Relaxed structures from a DFT study of interstitial F in a stack of amorphous SiO2 between Ru(0001) electrodes with 1.1 more O per nm²

They can include metastable forms and reference structures, such as a clean host or a free molecule. Learned potentials proposed many of the starting structures, and made any amorphous part.

A periodic cell (FO74Ru75Si36), relaxed in r2SCAN:
186
Lattice="9.7515 0 0 0.3751 9.7442 0 0.5397 -0.2174 29.5115" pbc="T T T"
Ru 9.449 0.453 -0.001
Ru 7.569 2.499 0.004
Ru 5.719 4.418 0.007
Ru 1.244 5.736 0.012
Ru 6.492 6.985 0.01
Ru 9.099 7.659 0.043
Ru 1.943 8.329 0.048
Ru 7.215 9.591 0.03
Ru 3.785 0.698 1.969
Ru 6.457 1.384 2.018
Ru 9.142 2.012 2.004
Ru 1.965 2.689 2.009
Ru 4.571 3.334 2.02
Ru 7.215 4.001 2.048
Ru 5.321 5.982 2
Ru 1.189 0.086 2.056
Ru 9.836 4.626 2.066
Ru 2.704 5.266 2.075
Ru 7.947 6.586 2.071
Ru 0.794 7.209 2.116
Ru 3.461 7.861 2.072
Ru 6.095 8.535 2.066
Ru 8.71 9.177 2.068
Ru 4.765 1.626 4.044
Ru 7.85 2.4 4.076
Ru 5.656 4.674 4.089
Ru 9.465 0.514 4.212
Ru 2.333 1.154 4.21
Ru 0.49 3.104 4.233
Ru 3.12 3.762 4.216
Ru 8.341 5.06 4.228
Ru 1.22 5.701 4.224
Ru 3.833 6.367 4.217
Ru 6.452 7.037 4.242
Ru 1.951 8.304 4.214
Ru 4.566 8.957 4.209
Ru 7.212 9.652 4.234
Ru 9.084 7.671 4.251
F 6.08 2.873 4.979
Ru 1.216 0.082 6.361
Ru 3.866 0.759 6.384
Ru 9.067 2.046 6.393
Ru 1.973 2.692 6.382
Ru 9.843 4.64 6.396
Ru 2.72 5.286 6.399
Ru 5.339 5.909 6.397
Ru 7.984 6.561 6.382
Ru 0.863 7.228 6.36
Ru 3.463 7.886 6.372
Ru 6.088 8.536 6.391
Ru 8.727 9.193 6.389
Ru 6.485 1.301 6.573
Ru 4.517 3.355 6.554
Ru 7.284 4.048 6.552
Ru 9.501 0.552 8.433
Ru 2.343 1.179 8.441
Ru 0.488 3.101 8.446
Ru 1.267 5.738 8.44
Ru 3.834 6.385 8.448
Ru 6.495 7.048 8.437
Ru 9.095 7.702 8.425
Ru 1.971 8.316 8.419
Ru 4.544 8.959 8.438
Ru 4.926 1.804 8.521
Ru 7.628 2.44 8.516
Ru 3.073 3.779 8.481
Ru 5.682 4.426 8.513
Ru 8.373 5.059 8.514
Ru 7.255 9.593 8.496
O 7.795 7.839 10.091
O 8.117 5.211 10.478
Si 8.085 6.649 11.196
O 9.539 6.922 11.895
O 6.857 6.718 12.249
O 5.498 8.958 12.647
O 2.673 0.589 12.904
O 4.285 6.564 13.009
Si 5.684 7.388 13.108
O 1.814 5.657 13.166
Si 0.701 6.86 13.216
O 1.524 8.231 13.442
Si 4.193 0.25 13.476
O 4.948 1.623 13.897
Si 3.29 5.615 13.877
O 4.03 4.17 14.013
Si 2.387 9.388 14.108
O 9.405 6.791 14.451
O 6.16 7.334 14.639
O 3.905 9.062 14.689
O 0.42 2.746 14.752
O 7.962 4.46 14.763
Si 4.374 2.824 14.856
O 1.197 0.387 15.291
O 2.966 6.172 15.371
O 2.989 2.296 15.467
Si 8.679 5.811 15.475
Si 9.036 3.532 15.579
Si 1.464 1.932 15.712
O 5.403 3.041 16.092
Si 6.262 7.248 16.23
O 9.76 4.87 16.253
O 7.704 6.564 16.498
O 8.496 2.54 16.768
O 6.268 8.734 16.84
O 5.07 6.362 16.89
Si 3.446 6.553 16.852
O 3.129 8.103 17.216
O 1.195 2.346 17.266
Si 5.621 2.746 17.679
O 6.295 1.297 17.974
O 2.666 5.702 18.006
Si 9.536 2.611 18.055
Si 6.198 9.53 18.237
O 4.171 2.835 18.398
O 6.571 3.842 18.363
Si 3.402 8.67 18.711
O 4.306 -0.113 18.774
O 9.186 4.04 18.755
O 2.131 9.536 19.126
O 9.575 1.532 19.263
Si 7.707 4.466 19.306
O 7.384 6.045 19.309
O 7.047 8.724 19.342
Si 2.813 5.999 19.616
O 3.697 7.376 19.674
Si 3.635 3.074 19.898
Si 1.189 1.015 20
O 2.251 2.248 20.117
Si 7.547 7.42 20.135
O 3.439 4.65 20.214
O 9.116 7.621 20.384
O 1.545 6.334 20.544
O 7.686 3.87 20.815
O 4.803 2.66 20.957
O 0.828 0.382 21.425
Si 10.052 6.828 21.43
O 6.793 7.214 21.56
O 9.367 5.502 22.062
Si 8.477 4.157 22.188
O 3.613 1.011 22.45
Si 4.667 2.239 22.5
O 10.264 7.883 22.641
O 9.395 2.902 22.675
Si 1.28 9.306 22.806
Si 6.702 7.861 23.035
O 7.756 9.124 23.078
O 6.002 1.624 23.162
O 5.222 8.474 23.224
O 7.341 4.346 23.311
O 2.702 8.719 23.282
O 4.143 3.474 23.417
Si 4.052 9.526 23.496
O 0.548 0.703 23.919
Si 6.948 0.635 24.021
Si 9.51 2.111 24.1
O 6.946 6.755 24.197
O 8.064 1.613 24.622
Si 7.049 5.195 24.645
O 3.787 0.52 24.933
Si 4.183 4.111 24.907
O 3.225 5.389 25.059
O 6.273 -0.168 25.241
O 10.101 3.128 25.22
O 5.679 4.601 25.276
O 8.21 4.958 25.734
O 3.622 2.976 25.957
Si 9.623 4.335 26.235
O 0.912 5.583 26.188
Si 3.81 1.419 26.262
Si 2.459 6.04 26.339
O 2.705 7.664 26.277
Si 6.333 9.533 26.81
O 5.261 1.287 27.06
O 2.717 0.593 27.177
O 5.044 8.544 27.2
Si 3.331 8.644 27.445
O 7.682 9.19 27.554
O 9.487 3.732 27.741
O 3.03 5.451 27.755
Ru 2.814 0.96 29.464
Ru 5.476 1.632 29.453
Ru 0.953 2.943 29.474
Ru 3.638 3.569 29.508
Ru 8.879 4.828 29.5
Ru 4.307 6.094 29.485
Ru 5.137 8.668 29.508

A periodic cell (FO74Ru75Si36), relaxed in r2SCAN:
186
Lattice="9.7515 0 0 0.3751 9.7442 0 0.5397 -0.2174 29.5115" pbc="T T T"
Ru 9.457 0.523 0.041
Ru 1.243 5.789 0.026
Ru 3.783 6.366 0.006
Ru 6.471 7.034 0.035
Ru 9.103 7.713 0.046
Ru 4.58 8.939 0.036
Ru 7.224 9.599 0.005
Ru 1.944 8.386 0.089
Ru 6.452 1.367 1.89
Ru 4.484 3.378 1.899
Ru 7.269 4.091 1.917
Ru 3.831 0.792 2.037
Ru 1.952 2.74 2.023
Ru 5.329 5.96 2.044
Ru 1.191 0.145 2.1
Ru 9.062 2.08 2.059
Ru 9.827 4.677 2.07
Ru 2.709 5.314 2.088
Ru 7.949 6.625 2.07
Ru 0.785 7.26 2.121
Ru 3.465 7.907 2.109
Ru 6.093 8.577 2.085
Ru 8.706 9.223 2.076
F 6.084 2.967 3.497
Ru 9.464 0.559 4.243
Ru 2.334 1.196 4.247
Ru 0.488 3.148 4.247
Ru 3.113 3.818 4.235
Ru 8.337 5.104 4.227
Ru 1.218 5.747 4.23
Ru 3.828 6.413 4.248
Ru 1.947 8.349 4.241
Ru 4.56 9.008 4.249
Ru 7.212 9.692 4.244
Ru 6.445 7.093 4.26
Ru 9.084 7.718 4.251
Ru 4.769 1.674 4.361
Ru 7.85 2.442 4.379
Ru 5.659 4.741 4.377
Ru 1.203 0.121 6.408
Ru 3.8 0.749 6.448
Ru 6.463 1.43 6.433
Ru 9.145 2.07 6.448
Ru 1.973 2.731 6.411
Ru 4.584 3.387 6.414
Ru 7.225 4.042 6.404
Ru 9.838 4.68 6.393
Ru 2.709 5.33 6.413
Ru 7.974 6.616 6.38
Ru 0.851 7.278 6.374
Ru 3.447 7.926 6.418
Ru 6.074 8.597 6.411
Ru 8.717 9.235 6.391
Ru 5.312 6.032 6.458
Ru 1.254 5.763 8.449
Ru 9.073 7.75 8.43
Ru 9.481 0.583 8.47
Ru 2.331 1.235 8.482
Ru 4.962 1.886 8.466
Ru 7.573 2.506 8.46
Ru 0.497 3.174 8.468
Ru 3.078 3.817 8.454
Ru 5.695 4.431 8.461
Ru 8.324 5.086 8.462
Ru 3.805 6.42 8.483
Ru 6.514 7.113 8.456
Ru 1.96 8.365 8.463
Ru 4.55 9.002 8.482
Ru 7.221 9.68 8.456
O 7.822 7.834 10.116
O 8.109 5.19 10.433
Si 8.103 6.613 11.184
O 9.563 6.851 11.882
O 6.883 6.676 12.249
O 5.528 8.928 12.634
O 2.701 0.557 12.868
O 4.308 6.54 12.994
Si 5.71 7.358 13.097
O 1.841 5.624 13.162
Si 0.726 6.825 13.203
O 1.544 8.203 13.401
Si 4.216 0.221 13.456
O 4.964 1.594 13.885
Si 3.319 5.589 13.866
O 4.062 4.145 13.996
Si 2.403 9.363 14.071
O 9.436 6.777 14.445
O 6.177 7.309 14.631
O 0.412 2.728 14.726
O 3.916 9.038 14.666
Si 4.385 2.796 14.839
O 7.968 4.459 14.751
O 1.201 0.368 15.242
O 2.986 2.281 15.429
O 2.997 6.146 15.36
Si 8.697 5.802 15.466
Si 9.036 3.518 15.56
Si 1.462 1.911 15.676
O 5.401 3.011 16.085
O 9.771 4.848 16.239
Si 6.282 7.237 16.222
O 7.728 6.562 16.491
O 8.493 2.525 16.746
Si 3.466 6.533 16.842
O 6.28 8.728 16.821
O 5.092 6.352 16.889
O 1.193 2.314 17.234
O 3.137 8.082 17.203
Si 5.624 2.729 17.673
O 6.301 1.283 17.975
Si 9.539 2.586 18.03
O 2.683 5.681 17.993
Si 6.202 9.514 18.224
O 6.575 3.83 18.347
O 4.175 2.821 18.394
O 9.191 4.014 18.736
Si 3.407 8.65 18.698
O 4.308 -0.131 18.757
O 2.135 9.513 19.116
O 9.577 1.507 19.239
Si 7.715 4.444 19.292
O 7.395 6.023 19.305
O 7.046 8.7 19.325
Si 2.816 5.982 19.604
O 3.701 7.358 19.664
Si 3.632 3.058 19.892
Si 1.187 0.994 19.985
O 2.248 2.229 20.101
Si 7.546 7.403 20.126
O 3.432 4.632 20.211
O 9.114 7.613 20.378
O 1.542 6.324 20.523
O 7.693 3.844 20.8
O 4.795 2.647 20.957
O 0.823 0.368 21.413
Si 10.052 6.813 21.416
O 6.788 7.205 21.55
O 9.368 5.486 22.045
Si 8.474 4.143 22.175
O 3.592 1.021 22.464
Si 4.657 2.24 22.504
O 10.265 7.865 22.63
O 9.387 2.889 22.676
Si 1.273 9.293 22.795
Si 6.691 7.857 23.023
O 7.749 9.117 23.073
O 5.988 1.617 23.166
O 5.215 8.48 23.203
O 7.331 4.344 23.291
O 2.696 8.711 23.276
O 4.143 3.484 23.415
Si 4.041 9.524 23.496
O 0.533 0.685 23.909
Si 6.936 0.625 24.019
Si 9.501 2.094 24.098
O 6.925 6.748 24.186
O 8.053 1.602 24.622
Si 7.048 5.189 24.63
O 3.773 0.504 24.94
Si 4.19 4.108 24.91
O 3.247 5.395 25.081
O 6.257 -0.183 25.233
O 10.097 3.108 25.218
O 5.693 4.581 25.28
O 8.224 4.964 25.704
O 3.62 2.97 25.951
Si 9.623 4.325 26.223
O 0.926 5.561 26.191
Si 3.8 1.412 26.263
O 2.693 7.658 26.31
Si 2.465 6.033 26.358
Si 6.319 9.516 26.804
O 5.258 1.279 27.052
O 2.708 0.6 27.187
O 5.026 8.545 27.216
Si 3.317 8.653 27.468
O 7.67 9.153 27.535
O 9.468 3.733 27.732
O 3.033 5.445 27.78
Ru 5.43 1.646 29.41
Ru 2.812 0.987 29.499
Ru 8.141 2.307 29.464
Ru 0.949 2.961 29.499
Ru 3.604 3.639 29.468
Ru 6.238 4.275 29.471
Ru 8.888 4.885 29.462

A periodic cell (FO74Ru75Si36), relaxed in r2SCAN:
186
Lattice="9.7515 0 0 0.3751 9.7442 0 0.5397 -0.2174 29.5115" pbc="T T T"
Ru 9.49 0.519 0.037
Ru 0.476 3.194 0.002
Ru 3.128 3.868 0.008
Ru 5.752 4.477 0.019
Ru 8.384 5.127 -0.002
Ru 3.838 6.373 0.03
Ru 4.621 8.942 0.024
Ru 1.296 5.793 0.064
Ru 6.503 6.998 0.051
Ru 9.165 7.695 0.058
Ru 1.996 8.395 0.108
Ru 6.495 1.43 1.528
Ru 3.865 0.808 2.014
Ru 9.106 2.097 2.026
Ru 1.998 2.746 2.038
Ru 4.603 3.357 2.023
Ru 7.257 4.011 2.032
Ru 1.226 0.159 2.115
Ru 9.869 4.671 2.093
Ru 2.76 5.33 2.13
Ru 5.379 5.969 2.082
Ru 7.995 6.643 2.087
Ru 0.846 7.271 2.147
Ru 3.526 7.928 2.125
Ru 6.155 8.573 2.06
Ru 8.737 9.216 2.074
F 6.492 1.43 3.494
Ru 9.446 0.594 4.247
Ru 2.36 1.211 4.25
Ru 5.766 4.415 4.248
Ru 8.38 5.127 4.237
Ru 1.256 5.76 4.245
Ru 4.656 9.044 4.248
Ru 0.515 3.166 4.257
Ru 3.139 3.851 4.253
Ru 3.881 6.414 4.256
Ru 6.485 7.037 4.276
Ru 9.171 7.725 4.278
Ru 2.003 8.361 4.258
Ru 4.758 1.932 4.37
Ru 7.795 2.683 4.375
Ru 7.302 9.421 4.388
Ru 1.236 0.137 6.411
Ru 3.85 0.761 6.44
Ru 6.498 1.429 6.418
Ru 9.165 2.084 6.436
Ru 2.004 2.742 6.425
Ru 7.253 4.066 6.441
Ru 9.886 4.69 6.414
Ru 2.745 5.34 6.425
Ru 5.366 5.96 6.42
Ru 8.022 6.614 6.408
Ru 0.903 7.275 6.401
Ru 3.508 7.941 6.414
Ru 6.093 8.551 6.444
Ru 8.793 9.224 6.44
Ru 4.619 3.411 6.451
Ru 9.526 0.608 8.486
Ru 2.369 1.234 8.482
Ru 5.002 1.875 8.465
Ru 7.607 2.491 8.459
Ru 0.539 3.163 8.471
Ru 3.109 3.82 8.478
Ru 5.738 4.438 8.492
Ru 8.371 5.086 8.493
Ru 1.305 5.775 8.469
Ru 3.865 6.427 8.468
Ru 6.533 7.094 8.473
Ru 9.116 7.739 8.464
Ru 2.015 8.37 8.471
Ru 4.585 9.012 8.493
Ru 7.258 9.679 8.465
O 7.821 7.816 10.123
O 8.092 5.173 10.458
Si 8.092 6.6 11.199
O 9.551 6.845 11.893
O 6.869 6.673 12.259
O 5.517 8.928 12.638
O 2.69 0.557 12.868
O 4.293 6.54 12.994
Si 5.695 7.357 13.102
O 1.826 5.62 13.166
Si 0.716 6.824 13.211
O 1.536 8.201 13.402
Si 4.204 0.222 13.458
O 4.952 1.595 13.887
Si 3.306 5.588 13.867
O 4.048 4.145 13.996
Si 2.391 9.364 14.072
O 9.427 6.783 14.456
O 6.157 7.306 14.637
O 0.398 2.732 14.723
O 7.956 4.465 14.747
O 3.903 9.04 14.668
Si 4.372 2.797 14.841
O 1.186 0.371 15.238
O 2.973 2.282 15.431
O 2.984 6.148 15.359
Si 8.683 5.806 15.47
Si 9.021 3.521 15.556
Si 1.447 1.913 15.674
O 5.39 3.015 16.086
O 9.755 4.848 16.242
Si 6.264 7.238 16.228
O 7.711 6.562 16.495
O 8.473 2.527 16.74
Si 3.447 6.538 16.841
O 6.263 8.73 16.825
O 5.073 6.356 16.896
O 1.173 2.314 17.231
O 3.114 8.087 17.199
Si 5.605 2.732 17.675
O 6.28 1.285 17.979
Si 9.517 2.585 18.025
O 2.657 5.687 17.989
Si 6.177 9.516 18.227
O 4.151 2.831 18.384
O 6.557 3.828 18.357
O 4.281 -0.121 18.749
O 9.173 4.011 18.736
Si 3.384 8.653 18.695
O 2.108 9.506 19.12
O 9.551 1.502 19.229
Si 7.699 4.442 19.299
O 7.38 6.022 19.309
O 7.009 8.697 19.334
Si 2.791 5.99 19.599
O 3.688 7.36 19.655
Si 3.602 3.064 19.881
Si 1.161 0.994 19.98
O 2.223 2.227 20.09
Si 7.521 7.402 20.131
O 3.391 4.635 20.207
O 9.086 7.625 20.383
O 1.52 6.348 20.514
O 7.683 3.845 20.808
O 4.769 2.662 20.943
O 0.792 0.379 21.411
Si 10.031 6.826 21.414
O 6.766 7.192 21.555
O 9.358 5.493 22.041
Si 8.468 4.149 22.181
O 3.583 1.031 22.456
Si 4.644 2.254 22.489
O 10.243 7.873 22.632
O 9.386 2.9 22.684
Si 1.253 9.3 22.791
Si 6.671 7.856 23.023
O 5.992 1.636 23.12
O 7.73 9.117 23.054
O 5.194 8.481 23.193
O 7.332 4.354 23.302
O 2.681 8.716 23.251
O 4.139 3.493 23.414
Si 4.023 9.529 23.483
O 0.524 0.688 23.912
Si 6.918 0.637 23.985
Si 9.488 2.095 24.102
O 6.91 6.756 24.195
O 8.035 1.6 24.608
Si 7.043 5.196 24.641
O 3.73 0.509 24.929
Si 4.184 4.114 24.912
O 3.243 5.401 25.096
O 6.196 -0.153 25.182
O 10.076 3.098 25.237
O 5.688 4.579 25.284
O 8.224 4.974 25.716
O 3.6 2.974 25.944
Si 9.61 4.314 26.245
O 0.938 5.526 26.245
Si 3.772 1.415 26.252
O 2.671 7.654 26.325
Si 2.473 6.025 26.389
Si 6.298 9.519 26.757
O 5.24 1.283 27.031
O 2.695 0.599 27.189
O 5.017 8.548 27.186
O 7.678 9.142 27.419
Si 3.316 8.654 27.468
O 9.44 3.708 27.753
O 3.076 5.462 27.805
Ru 5.371 1.718 29.317
Ru 8.266 2.424 29.351
Ru 7.846 9.264 29.381
Ru 2.846 1 29.507

A periodic cell (FO74Ru75Si36), relaxed in r2SCAN:
186
Lattice="9.7515 0 0 0.3751 9.7442 0 0.5397 -0.2174 29.5115" pbc="T T T"
Ru 9.44 0.498 0.022
Ru 7.554 2.516 0.007
Ru 5.716 4.454 0.025
Ru 1.239 5.757 0.016
Ru 6.461 6.997 0.043
Ru 9.075 7.684 0.046
Ru 4.586 8.915 0.022
Ru 7.208 9.601 0.036
Ru 1.949 8.356 0.063
Ru 3.819 0.752 2.003
Ru 6.465 1.406 2.007
Ru 1.928 2.716 1.993
Ru 4.576 3.356 2.012
Ru 1.165 0.1 2.054
Ru 9.071 2.05 2.061
Ru 7.197 4.011 2.066
Ru 9.814 4.652 2.071
Ru 2.694 5.326 2.062
Ru 5.325 5.957 2.064
Ru 7.936 6.604 2.081
Ru 0.778 7.231 2.109
Ru 3.462 7.887 2.092
Ru 6.081 8.542 2.09
Ru 8.703 9.194 2.081
Ru 2.241 1.116 4.043
Ru 5.076 1.8 4.043
Ru 3.043 3.901 4.06
Ru 9.458 0.54 4.22
Ru 7.572 2.477 4.23
Ru 0.469 3.135 4.219
Ru 5.691 4.423 4.228
Ru 8.334 5.09 4.235
Ru 1.208 5.728 4.224
Ru 3.827 6.382 4.235
Ru 1.944 8.342 4.226
Ru 4.575 9.013 4.22
Ru 7.195 9.644 4.232
Ru 6.456 7.03 4.255
Ru 9.078 7.684 4.253
F 3.472 2.264 5.546
Ru 1.231 0.129 6.386
Ru 6.41 1.417 6.426
Ru 9.062 2.078 6.384
Ru 7.207 4.021 6.398
Ru 9.829 4.658 6.392
Ru 2.713 5.263 6.417
Ru 5.342 5.955 6.41
Ru 7.97 6.59 6.382
Ru 0.854 7.252 6.37
Ru 3.476 7.883 6.4
Ru 6.079 8.542 6.383
Ru 8.713 9.218 6.368
Ru 1.739 2.762 6.546
Ru 3.882 0.53 6.571
Ru 4.739 3.515 6.579
Ru 9.464 0.574 8.43
Ru 9.067 7.726 8.404
Ru 1.97 8.338 8.449
Ru 2.293 1.163 8.506
Ru 4.983 1.837 8.511
Ru 7.546 2.46 8.461
Ru 0.46 3.162 8.541
Ru 3.051 3.81 8.512
Ru 8.326 5.074 8.471
Ru 1.269 5.751 8.456
Ru 3.797 6.365 8.472
Ru 6.522 7.082 8.455
Ru 7.23 9.664 8.457
Ru 5.75 4.464 8.553
Ru 4.554 8.943 8.552
O 7.818 7.815 10.102
O 8.046 5.17 10.444
Si 8.081 6.6 11.182
O 9.546 6.825 11.874
O 6.866 6.69 12.251
O 5.5 8.93 12.63
O 2.677 0.564 12.869
O 4.296 6.535 13.002
Si 5.691 7.363 13.101
O 1.827 5.625 13.166
Si 0.707 6.821 13.197
O 1.516 8.207 13.389
Si 4.191 0.223 13.457
O 4.946 1.592 13.889
Si 3.302 5.589 13.875
O 4.037 4.142 14.009
Si 2.377 9.362 14.066
O 9.416 6.777 14.439
O 6.163 7.323 14.633
O 0.407 2.732 14.733
O 3.889 9.033 14.66
Si 4.371 2.793 14.849
O 7.959 4.456 14.754
O 1.18 0.366 15.242
O 2.98 2.265 15.445
O 2.979 6.153 15.366
Si 8.684 5.803 15.465
Si 9.029 3.521 15.566
Si 1.451 1.905 15.683
O 5.395 3.013 16.088
O 9.761 4.855 16.241
Si 6.269 7.243 16.224
O 7.714 6.564 16.489
O 8.486 2.528 16.753
Si 3.454 6.54 16.846
O 6.27 8.732 16.828
O 5.08 6.356 16.888
O 1.183 2.309 17.24
O 3.13 8.09 17.209
Si 5.62 2.735 17.678
O 6.296 1.288 17.98
Si 9.531 2.587 18.038
O 2.674 5.688 17.999
Si 6.196 9.52 18.23
O 4.17 2.83 18.396
O 6.571 3.835 18.355
O 9.188 4.017 18.74
Si 3.402 8.657 18.705
O 4.303 -0.123 18.763
O 2.13 9.518 19.124
O 9.571 1.511 19.249
Si 7.713 4.45 19.299
O 7.397 6.03 19.31
O 7.042 8.706 19.33
Si 2.813 5.989 19.61
O 3.701 7.364 19.667
Si 3.63 3.064 19.895
Si 1.185 1.001 19.993
O 2.245 2.236 20.104
Si 7.546 7.41 20.132
O 3.428 4.639 20.216
O 9.113 7.625 20.386
O 1.541 6.335 20.53
O 7.695 3.853 20.808
O 4.796 2.652 20.955
O 0.826 0.378 21.422
Si 10.053 6.827 21.423
O 6.789 7.21 21.556
O 9.367 5.5 22.051
Si 8.481 4.153 22.182
O 3.599 1.023 22.462
Si 4.664 2.242 22.502
O 10.27 7.877 22.638
O 9.401 2.903 22.679
Si 1.279 9.304 22.806
Si 6.697 7.862 23.029
O 7.754 9.122 23.076
O 5.996 1.62 23.163
O 5.221 8.484 23.214
O 7.343 4.348 23.303
O 2.701 8.721 23.288
O 4.152 3.486 23.415
Si 4.049 9.53 23.5
O 0.543 0.699 23.919
Si 6.946 0.633 24.02
Si 9.51 2.11 24.103
O 6.934 6.754 24.191
O 8.06 1.616 24.618
Si 7.056 5.195 24.639
O 3.793 0.518 24.94
Si 4.196 4.115 24.908
O 3.25 5.4 25.07
O 6.278 -0.172 25.243
O 10.101 3.123 25.227
O 5.697 4.588 25.281
O 8.23 4.976 25.718
O 3.62 2.981 25.951
Si 9.631 4.339 26.236
O 0.936 5.575 26.199
Si 3.813 1.425 26.264
O 2.723 7.664 26.296
Si 2.481 6.04 26.353
Si 5.968 -0.194 26.814
O 5.268 1.304 27.055
O 2.721 0.599 27.179
O 5.057 8.563 27.218
Si 3.344 8.656 27.456
O 7.697 9.228 27.559
O 9.476 3.747 27.744
O 3.052 5.451 27.771
Ru 5.45 1.655 29.448
Ru 2.815 0.984 29.467
Ru 0.92 2.946 29.492
Ru 3.622 3.595 29.485
Ru 8.864 4.857 29.493
Ru 4.325 6.116 29.498

A periodic cell (FO74Ru75Si36), relaxed in r2SCAN:
186
Lattice="9.7515 0 0 0.3751 9.7442 0 0.5397 -0.2174 29.5115" pbc="T T T"
Ru 9.44 0.494 0.047
Ru 7.573 2.509 -0.001
Ru 6.462 7.004 0.021
Ru 9.074 7.685 0.038
Ru 4.584 8.917 0.025
Ru 7.213 9.608 0.026
Ru 1.94 8.38 0.058
Ru 3.805 0.751 2.033
Ru 6.42 1.451 1.979
Ru 1.935 2.707 2.03
Ru 4.546 3.342 2.019
Ru 7.188 4.012 2.044
Ru 5.278 5.92 1.995
Ru 1.19 0.125 2.087
Ru 9.073 2.056 2.07
Ru 9.81 4.644 2.063
Ru 2.681 5.284 2.072
Ru 7.939 6.595 2.06
Ru 0.819 7.22 2.06
Ru 3.464 7.885 2.077
Ru 6.074 8.549 2.063
Ru 8.713 9.202 2.079
Ru 6.758 0.171 4.089
Ru 6.251 6.835 4.087
Ru 9.446 0.547 4.227
Ru 2.341 1.196 4.223
Ru 4.931 1.842 4.202
Ru 7.559 2.52 4.229
Ru 0.448 3.145 4.242
Ru 3.063 3.768 4.22
Ru 5.672 4.42 4.21
Ru 8.33 5.1 4.222
Ru 1.203 5.712 4.214
Ru 3.815 6.351 4.214
Ru 9.329 7.606 4.152
Ru 1.969 8.316 4.226
Ru 4.603 8.992 4.22
F 7.541 8.14 4.987
Ru 1.206 0.11 6.382
Ru 3.827 0.755 6.384
Ru 6.454 1.382 6.43
Ru 9.085 2.056 6.383
Ru 1.947 2.699 6.378
Ru 4.578 3.349 6.385
Ru 7.209 4.002 6.396
Ru 9.824 4.652 6.405
Ru 2.703 5.3 6.389
Ru 5.333 5.964 6.391
Ru 0.839 7.255 6.401
Ru 3.451 7.909 6.388
Ru 7.985 6.491 6.524
Ru 5.969 8.572 6.545
Ru 8.793 9.273 6.519
Ru 4.948 1.864 8.447
Ru 7.565 2.465 8.45
Ru 0.5 3.131 8.446
Ru 3.06 3.779 8.425
Ru 5.667 4.4 8.439
Ru 1.262 5.733 8.447
Ru 3.822 6.396 8.441
Ru 9.495 0.59 8.47
Ru 2.335 1.219 8.451
Ru 8.324 5.031 8.5
Ru 6.454 7.056 8.51
Ru 9.098 7.726 8.494
Ru 1.949 8.339 8.459
Ru 4.524 9.001 8.487
Ru 7.211 9.666 8.51
O 7.791 7.781 10.144
O 8.081 5.142 10.465
Si 8.081 6.566 11.216
O 9.545 6.814 11.903
O 6.866 6.638 12.283
O 5.523 8.908 12.653
O 2.697 0.545 12.875
O 4.292 6.525 13.015
Si 5.696 7.337 13.121
O 1.825 5.612 13.19
Si 0.713 6.814 13.221
O 1.53 8.196 13.4
Si 4.209 0.205 13.47
O 4.96 1.577 13.9
Si 3.305 5.574 13.889
O 4.043 4.128 14.013
Si 2.391 9.352 14.076
O 9.427 6.784 14.467
O 0.418 2.728 14.739
O 6.161 7.294 14.655
O 3.901 9.023 14.676
O 7.971 4.457 14.761
Si 4.381 2.781 14.854
O 1.189 0.36 15.245
O 2.991 6.135 15.383
O 2.99 2.255 15.453
Si 8.692 5.8 15.483
Si 9.04 3.518 15.57
Si 1.46 1.899 15.688
O 5.404 3.009 16.093
Si 6.274 7.229 16.246
O 9.772 4.848 16.251
O 7.72 6.552 16.511
O 8.494 2.525 16.756
O 6.277 8.724 16.836
O 5.084 6.349 16.917
Si 3.458 6.532 16.862
O 1.19 2.304 17.245
O 3.131 8.083 17.217
Si 5.626 2.732 17.682
O 6.3 1.284 17.984
Si 9.538 2.586 18.041
O 2.671 5.685 18.014
Si 6.2 9.516 18.236
O 4.175 2.833 18.397
O 6.579 3.831 18.36
O 9.193 4.016 18.746
Si 3.405 8.653 18.711
O 4.305 -0.125 18.766
O 2.133 9.514 19.132
O 9.576 1.51 19.252
Si 7.718 4.448 19.304
O 7.4 6.028 19.32
O 7.044 8.705 19.338
Si 2.815 5.988 19.623
O 3.705 7.362 19.676
Si 3.634 3.065 19.897
Si 1.189 1.001 19.996
O 2.251 2.234 20.106
Si 7.549 7.409 20.14
O 3.43 4.637 20.226
O 9.117 7.624 20.391
O 1.547 6.337 20.546
O 7.7 3.852 20.814
O 4.804 2.654 20.953
O 0.826 0.382 21.427
Si 10.054 6.829 21.433
O 6.793 7.213 21.564
O 9.368 5.502 22.061
Si 8.482 4.155 22.189
O 3.608 1.026 22.459
Si 4.67 2.247 22.5
O 10.268 7.881 22.646
O 9.402 2.905 22.685
Si 1.28 9.307 22.809
Si 6.7 7.866 23.037
O 7.757 9.126 23.085
O 6.004 1.63 23.159
O 5.223 8.488 23.221
O 7.342 4.352 23.307
O 2.704 8.724 23.282
O 4.154 3.491 23.411
Si 4.05 9.535 23.499
O 0.547 0.702 23.923
Si 6.947 0.642 24.022
Si 9.513 2.111 24.107
O 6.937 6.759 24.2
O 8.064 1.619 24.624
Si 7.055 5.199 24.644
O 3.779 0.53 24.937
Si 4.192 4.125 24.902
O 3.249 5.414 25.059
O 6.26 -0.151 25.241
O 10.106 3.126 25.229
O 5.693 4.594 25.283
O 8.229 4.974 25.723
O 3.605 2.995 25.944
Si 9.633 4.34 26.237
O 0.936 5.579 26.197
Si 3.795 1.439 26.259
Si 2.478 6.054 26.342
O 2.713 7.679 26.285
Si 5.952 -0.173 26.812
O 5.248 1.322 27.057
O 2.707 0.617 27.178
O 5.044 8.579 27.212
Si 3.329 8.672 27.449
O 7.686 9.264 27.549
O 9.479 3.742 27.744
O 3.054 5.469 27.761
Ru 2.801 0.984 29.49
Ru 5.436 1.645 29.451
Ru 0.938 2.939 29.497
Ru 3.602 3.586 29.502
Ru 6.245 4.212 29.504
Ru 8.866 4.851 29.491
Ru 1.769 5.528 29.507
Ru 4.298 6.131 29.477
